Relaxed point defects in MgHfO3 (I4/mcm)

Each is one defect in a periodic cell, named by the atoms that it adds and removes. Nearby atoms may have rearranged, and its site needn't be the most stable one. Unless it was free, the lattice is the bulk crystal's, which may come from another functional.

Hf in place of one O atom (Hf13Mg12O35, charge -4, atomic moments summing to 1.2 μB), relaxed in r2SCAN:
60
Lattice="-2.7734 -8.3202 3.9745 -8.3202 2.7734 3.9745 -8.3202 -2.7734 -3.9745" pbc="T T T"
Mg -10.975 -2.429 -1.971
O -9.092 -3.11 -1.902
O -6.565 -3.679 -0.582
O -11.83 -3.476 -0.376
O -13.007 -0.94 -0.341
O -7.56 -0.812 -0.21
Hf -10.948 -8.464 -0.062
Hf -11.051 -5.607 -0.081
Hf -13.773 -2.902 -0.071
Hf -2.989 -2.666 -0.142
O -7.39 -6.276 0.004
Hf -8.331 -2.766 0.045
Hf -5.537 -5.425 0.069
Hf -11.15 -0.074 0.056
O -12.557 -6.955 0.24
O -4.793 -1.776 0.31
O -9.352 -9.979 0.463
O -9.472 -4.405 0.717
O -15.402 -1.8 0.704
O -10.054 -1.659 0.797
Mg -14.01 -0.322 1.546
Mg -8.668 -6.063 1.642
Mg -8.15 0.242 1.614
Mg -11.023 -3.253 1.771
O -15.78 -4.882 1.861
Mg -16.548 -3.008 1.912
O -3.152 -2.828 1.895
O -12.058 0.284 1.898
O -7.53 -8.044 2
O -5.821 -4.893 2.048
O -13.392 -3.138 1.984
Mg -5.53 -2.802 1.961
O -7.614 -2.637 1.965
O -6.192 0.078 1.989
Mg -13.748 -5.225 2.051
O -13.361 -8.721 2.152
O -11.695 -5.304 2.203
Mg -11.199 -7.519 2.643
O -10.043 1.524 3.203
O -9.452 -6.514 3.548
O -9.925 -3.616 3.51
O -14.644 -6.486 3.604
Hf -8.377 -8.347 3.827
O -4.325 -7.057 3.771
Hf -16.445 -5.462 3.752
O -5.959 -2.096 3.829
O -11.991 -1.796 3.82
Hf -5.657 -5.587 4.02
Hf -8.055 -2.785 3.966
Hf -8.378 2.631 4.005
O -9.314 -1.022 4.22
Hf -11.064 -5.111 4.317
O -12.219 -7.159 4.391
O -7.421 -4.609 4.598
O -13.01 -4.47 4.555
O -6.884 -7.248 4.717
Mg -10.632 -2.202 5.273
Mg -13.925 -5.939 5.584
Mg -8.336 -6.109 5.758
O -10.396 -6.051 6.042

Hf in place of one O atom (Hf13Mg12O35, charge +3, atomic moments summing to 0.6 μB), loosely relaxed in r2SCAN:
60
Lattice="-2.7734 -8.3202 3.9745 -8.3202 2.7734 3.9745 -8.3202 -2.7734 -3.9745" pbc="T T T"
O -10.211 -5.184 -2.069
O -9.01 -2.557 -1.878
Mg -9.001 -0.724 -0.989
O -12.109 -3.597 -0.628
O -7.315 -6.421 -0.453
O -6.321 -3.734 -0.377
O -1.831 -0.796 -0.4
O -13.114 -0.781 -0.32
Hf -10.955 -5.179 -0.187
Hf -13.894 -2.803 -0.102
O -7.303 -1.061 -0.146
Hf -5.505 -0.088 -0.07
Hf -11.074 -11.043 0.008
Hf -2.736 -2.724 0.023
Hf -8.116 -3.018 0.053
O -9.79 -9.373 0.508
O -9.997 -1.594 0.525
O -3.784 -4.435 0.611
O -15.014 -4.349 0.639
O -9.296 -4.518 0.689
O -4.397 -1.661 0.674
O -15.494 -1.518 0.739
Hf -11.215 -7.823 0.753
Mg -13.8 -6.022 1.62
Mg -2.72 -0.267 1.616
Mg -8.245 -6.024 1.71
Mg -16.539 -3.156 1.702
Mg -5.435 -3.23 1.747
Mg -8.23 -0.447 1.709
O -11.554 -5.899 1.849
Mg -13.783 -0.632 1.805
O -13.23 -8.142 1.945
O -6.274 -5.344 1.933
O -17.32 -5.23 1.927
O -7.539 -8.105 1.959
O -7.515 -2.659 2.023
O -13.024 -2.579 1.985
O -11.822 0.135 2.012
O -6.29 0.262 2.002
Mg -10.938 -2.42 2.154
O -3.831 -6.362 3.447
O -9.391 -1.022 3.352
O -9.184 -6.507 3.567
O -14.682 -6.377 3.578
O -10.171 -3.703 3.58
O -4.602 -3.723 3.688
Hf -16.511 -5.487 3.791
Hf -11.028 -5.679 3.867
Hf -5.764 -5.603 3.878
Hf -13.758 -2.881 3.921
Hf -8.308 -2.835 3.928
Hf -14.092 -8.283 4.013
O -12.104 -7.339 4.456
O -12.683 -4.491 4.565
O -6.706 -7.207 4.673
O -7.27 -4.436 4.666
Mg -11.012 -3.229 5.555
Mg -8.42 -6.013 5.686
Mg -13.808 -5.822 5.696
O -10.367 -5.322 5.986

Hf in place of one O atom (Hf13Mg12O35, charge +1, atomic moments summing to 0.7 μB), relaxed in r2SCAN:
60
Lattice="-2.7734 -8.3202 3.9745 -8.3202 2.7734 3.9745 -8.3202 -2.7734 -3.9745" pbc="T T T"
O -10.22 -5.153 -2.064
O -8.998 -2.567 -1.865
O -12.373 -3.849 -0.752
O -6.355 -3.754 -0.48
O -1.85 -0.787 -0.421
O -13.084 -0.792 -0.319
Hf -10.855 -5.136 -0.094
O -7.273 -1.07 -0.095
Hf -5.489 -0.076 -0.093
Hf -11.092 -11.001 -0.007
Hf -13.925 -2.758 -0.03
Hf -2.719 -2.726 0.019
Hf -8.076 -3.002 0.096
O -9.761 -9.453 0.446
O -9.954 -1.607 0.54
O -15.006 -4.388 0.618
O -4.394 -1.668 0.64
Hf -11.239 -7.715 0.658
O -15.54 -1.532 0.702
O -9.16 -4.519 0.77
Mg -2.729 -0.3 1.617
Mg -8.309 -6.13 1.686
Mg -13.819 -6.011 1.651
Mg -16.569 -3.157 1.702
Mg -8.244 -0.418 1.718
O -11.674 -5.695 1.835
Mg -13.752 -0.582 1.787
O -6.33 -5.557 1.914
O -13.048 -2.565 1.93
O -13.235 -8.161 1.983
O -7.512 -8.217 1.987
O -11.784 0.052 2.015
O -6.296 0.228 2.026
O -7.448 -2.629 2.073
Mg -5.375 -2.522 2.232
Mg -11.005 -2.346 2.281
Mg -11.66 -9.019 2.892
O -3.845 -6.381 3.387
O -15.565 -3.706 3.42
O -9.34 -0.998 3.384
O -10.134 -3.737 3.548
O -9.134 -6.487 3.626
O -14.653 -6.394 3.641
O -4.772 -3.777 3.73
Hf -11.036 -5.719 3.799
Hf -5.768 -5.598 3.835
Hf -16.554 -5.517 3.786
Hf -8.317 -2.863 3.941
Hf -14.03 -8.299 3.987
Hf -13.796 -2.829 3.959
O -11.959 -1.755 4.366
O -12.108 -7.329 4.509
O -12.655 -4.474 4.522
O -6.705 -7.225 4.709
O -7.314 -4.465 4.692
Mg -11.037 -3.296 5.492
Mg -13.795 -5.799 5.647
Mg -8.426 -6.036 5.657
O -9.049 -2.458 5.889
O -10.383 -5.345 5.963

Hf in place of one O atom (Hf13Mg12O35, charge +5, atomic moments summing to 0.6 μB), loosely relaxed in r2SCAN:
60
Lattice="-2.7734 -8.3202 3.9745 -8.3202 2.7734 3.9745 -8.3202 -2.7734 -3.9745" pbc="T T T"
O -10.244 -5.189 -2.037
O -9 -2.521 -1.893
Mg -9.019 -0.765 -0.949
O -12.073 -3.486 -0.598
O -7.381 -6.446 -0.387
O -1.793 -0.812 -0.376
O -6.321 -3.741 -0.349
O -13.15 -0.75 -0.288
Hf -11.023 -5.08 -0.182
Hf -13.93 -2.78 -0.092
O -7.326 -1.038 -0.147
Hf -5.518 -0.11 -0.073
Hf -11.073 -11.063 0.029
Hf -2.732 -2.751 0.046
Hf -8.104 -3.029 0.091
Hf -11.344 -0.002 0.113
O -10.021 -1.589 0.548
O -9.887 -9.191 0.573
Hf -11.393 -7.822 0.635
O -3.797 -4.45 0.599
O -9.302 -4.542 0.682
O -14.993 -4.363 0.663
O -4.392 -1.656 0.674
O -15.503 -1.527 0.762
Mg -13.858 -6.023 1.59
Mg -2.716 -0.26 1.597
Mg -8.217 -5.967 1.733
Mg -16.575 -3.162 1.749
Mg -5.415 -3.243 1.67
Mg -8.249 -0.411 1.734
O -13.057 -8.161 1.85
O -11.496 -5.934 1.827
Mg -13.769 -0.647 1.849
O -7.602 -8.078 1.918
O -6.283 -5.329 1.917
O -17.334 -5.244 1.959
O -7.529 -2.672 2.024
O -13.02 -2.579 1.992
O -11.835 0.207 2.025
O -6.296 0.263 2.007
Mg -10.922 -2.505 2.15
O -3.898 -6.361 3.355
O -9.377 -1.026 3.387
O -14.688 -6.44 3.48
O -9.144 -6.478 3.601
O -10.148 -3.732 3.587
O -4.407 -3.721 3.586
Hf -11.008 -5.682 3.844
Hf -5.846 -5.678 3.822
Hf -16.428 -5.541 3.814
Hf -13.753 -2.901 3.909
Hf -8.297 -2.807 3.943
O -12.161 -7.296 4.497
O -12.672 -4.498 4.526
O -6.718 -7.223 4.677
O -7.147 -4.382 4.66
Mg -11.006 -3.28 5.498
Mg -8.456 -6.035 5.689
Mg -13.638 -5.901 5.69
O -10.375 -5.315 6.015

Hf in place of one O atom (Hf13Mg12O35, charge -1, atomic moments summing to 0.8 μB), relaxed in r2SCAN:
60
Lattice="-2.7734 -8.3202 3.9745 -8.3202 2.7734 3.9745 -8.3202 -2.7734 -3.9745" pbc="T T T"
Hf -8.294 -2.798 -3.901
O -9.077 -2.856 -2.028
Mg -11.053 -2.42 -1.937
Mg -8.451 -5.692 -1.794
Mg -5.535 -2.386 -1.576
O -6.56 -3.905 -0.678
O -12.156 -3.623 -0.75
O -13.045 -0.962 -0.624
O -7.098 -1.334 -0.397
Hf -11.108 -5.287 -0.117
Hf -8.323 -2.978 -0.073
O -7.262 -6.515 -0.045
Hf -5.516 -5.522 0.028
Hf -13.887 -2.745 0.025
Hf -2.826 -2.727 0.005
Hf -11.376 -0.094 0.032
O -9.163 -4.761 0.101
O -12.632 -6.681 0.339
O -4.631 -1.783 0.316
O -15.785 -1.928 0.4
O -9.98 -1.725 0.359
O -9.484 -9.909 0.655
Hf -10.97 -8.056 0.804
Mg -14.317 -5.742 1.616
Mg -8.249 -5.74 1.626
Mg -6.049 -1.906 1.75
O -6.376 0.116 1.796
O -16.406 -4.922 1.854
O -11.203 -4.801 1.924
O -13.293 -2.975 1.945
O -7.769 -3.032 1.894
O -2.139 -2.64 1.867
O -7.334 -8.631 1.966
O -11.942 -0.207 1.96
O -13.217 -8.698 2.112
O -6.118 -5.409 2.055
Mg -11.205 -2.745 2.417
Mg -8.397 0.482 2.368
O -9.414 -1.067 3.288
O -9.983 1.672 3.287
Mg -11.526 -8.574 3.391
O -3.796 -6.582 3.49
O -14.651 -6.518 3.523
Hf -8.412 -8.125 3.602
O -8.921 -6.124 3.609
Hf -10.96 -5.654 3.756
O -6.319 -1.849 3.814
Hf -16.537 -5.519 3.939
Hf -8.316 -2.696 3.864
Hf -5.644 -5.565 3.989
O -10.047 -3.686 3.987
O -11.991 -1.848 4.268
O -6.702 -7.225 4.531
O -12.637 -4.476 4.531
O -12.259 -7.265 4.633
O -7.146 -4.388 4.709
Mg -13.635 -5.903 5.537
Mg -8.371 -5.964 5.574
Mg -11.234 -3.32 5.609
O -10.385 -5.627 5.987

Hf in place of one O atom (Hf13Mg12O35, charge -5, atomic moments summing to 0.7 μB), relaxed in r2SCAN:
60
Lattice="-2.7734 -8.3202 3.9745 -8.3202 2.7734 3.9745 -8.3202 -2.7734 -3.9745" pbc="T T T"
O -9.085 -2.987 -1.998
Mg -11.069 -2.466 -1.912
Mg -8.311 -5.479 -1.769
O -12.115 -3.836 -0.762
O -6.582 -3.765 -0.622
O -13.034 -0.992 -0.445
O -7.503 -0.904 -0.313
O -7.269 -6.455 -0.204
Hf -5.576 -0.148 -0.165
Hf -11.028 -5.694 -0.148
Hf -13.812 -2.862 -0.019
Hf -8.405 -2.775 -0.026
Hf -11.072 -8.451 0.173
O -14.502 -4.79 0.157
O -9.251 -4.663 0.299
Hf -5.529 -5.285 0.354
O -4.508 -1.758 0.368
O -9.379 -10.01 0.496
O -10.219 -1.898 0.566
O -12.628 -6.771 0.74
O -15.462 -1.802 0.719
Mg -8.418 -6.106 1.631
Mg -14.028 -0.395 1.562
O -16.75 -4.787 1.738
O -2.058 -2.806 1.706
O -12.037 -0.029 1.845
Mg -8.213 0.168 1.809
O -7.595 -8.271 1.943
O -13.247 -3.047 1.95
O -7.576 -2.813 1.86
Mg -13.489 -5.281 1.995
Mg -5.521 -2.355 2.047
O -6.22 -0.235 1.984
O -13.468 -8.811 2.123
O -6.468 -5.83 2.165
Mg -11.229 -2.92 2.246
Mg -5.625 -7.786 2.268
O -11.484 -5.105 2.342
Mg -10.991 -7.401 2.695
O -10.136 1.728 3.085
O -9.222 -0.926 3.199
O -14.681 -6.478 3.283
O -9.372 -6.552 3.604
O -4.416 -6.948 3.698
Hf -16.512 -5.535 3.712
Hf -11.077 0.084 3.708
O -9.966 -3.556 3.84
Hf -8.117 -2.692 3.827
O -11.884 -1.819 3.942
Hf -8.41 2.697 3.94
Hf -13.919 -8.266 3.98
Hf -5.691 -5.392 4.069
O -12.127 -7.242 4.315
Hf -11.057 -5.168 4.411
O -6.914 -7.274 4.641
O -7.479 -4.519 4.621
O -12.883 -4.382 4.667
Mg -10.53 -2.147 5.535
Mg -8.291 -6.126 5.628
O -10.313 -6.179 6.061

Hf in place of one Mg atom (Hf13Mg11O36, charge +1, atomic moments summing to 0.6 μB), relaxed in r2SCAN:
60
Lattice="-2.7734 -8.3202 3.9745 -8.3202 2.7734 3.9745 -8.3202 -2.7734 -3.9745" pbc="T T T"
Mg -5.963 -2.743 -2.292
Mg -11.124 -2.585 -2.155
O -8.289 -2.079 -2.018
Mg -8.29 -5.33 -1.595
O -12.097 -3.808 -0.67
O -6.631 -3.897 -0.65
Hf -11.13 -5.495 -0.052
O -7.481 -0.813 -0.001
Hf -8.28 -2.702 0.082
Hf -2.738 -2.664 0.087
Hf -11.157 0.05 0.1
Hf -5.558 0.021 0.09
O -9.215 -4.599 0.207
Hf -13.883 -2.752 0.167
O -10.308 -7.569 0.329
O -12.883 -0.99 0.364
O -14.794 -4.625 0.457
O -10.124 -1.814 0.529
O -4.543 -1.781 0.546
O -1.792 -0.898 0.478
O -15.606 -1.725 0.729
O -11.84 -5.855 1.848
Mg -8.23 0.098 1.771
O -13.259 -8.699 1.893
O -6.34 -5.676 1.872
O -8.409 -8.8 1.968
O -13.097 -3.182 2.046
O -1.992 -3.152 2.02
O -7.537 -2.91 1.956
O -11.188 0.754 2.019
Hf -11.178 -8.281 2.149
Mg -2.786 -5.125 2.209
Mg -8.2 -4.91 2.218
O -6.137 -0.214 2.177
Mg -13.846 -5.194 2.31
Mg -11.09 -2.584 2.267
Mg -5.514 -2.301 2.288
O -9.893 -3.988 3.125
O -15.024 -6.731 3.205
O -3.912 -6.707 3.164
O -4.418 -3.887 3.172
O -15.55 -3.996 3.323
O -9.338 -0.992 3.269
O -17.575 -7.526 3.747
Hf -11.01 -5.651 3.846
Hf -5.583 -5.552 3.789
O -12.047 -7.467 3.891
Hf -16.7 -5.622 3.906
Hf -8.325 2.727 3.922
Hf -13.831 -2.776 3.978
Hf -8.293 -2.606 3.962
O -6.559 -7.348 4.215
O -7.29 -4.488 4.184
O -11.963 -1.834 4.168
O -12.916 -4.705 4.257
O -9.187 -6.394 4.436
Mg -8.358 -5.031 5.825
O -9.109 -2.992 5.801
O -11.311 -6.211 6.002
Mg -13.285 -5.561 6.042
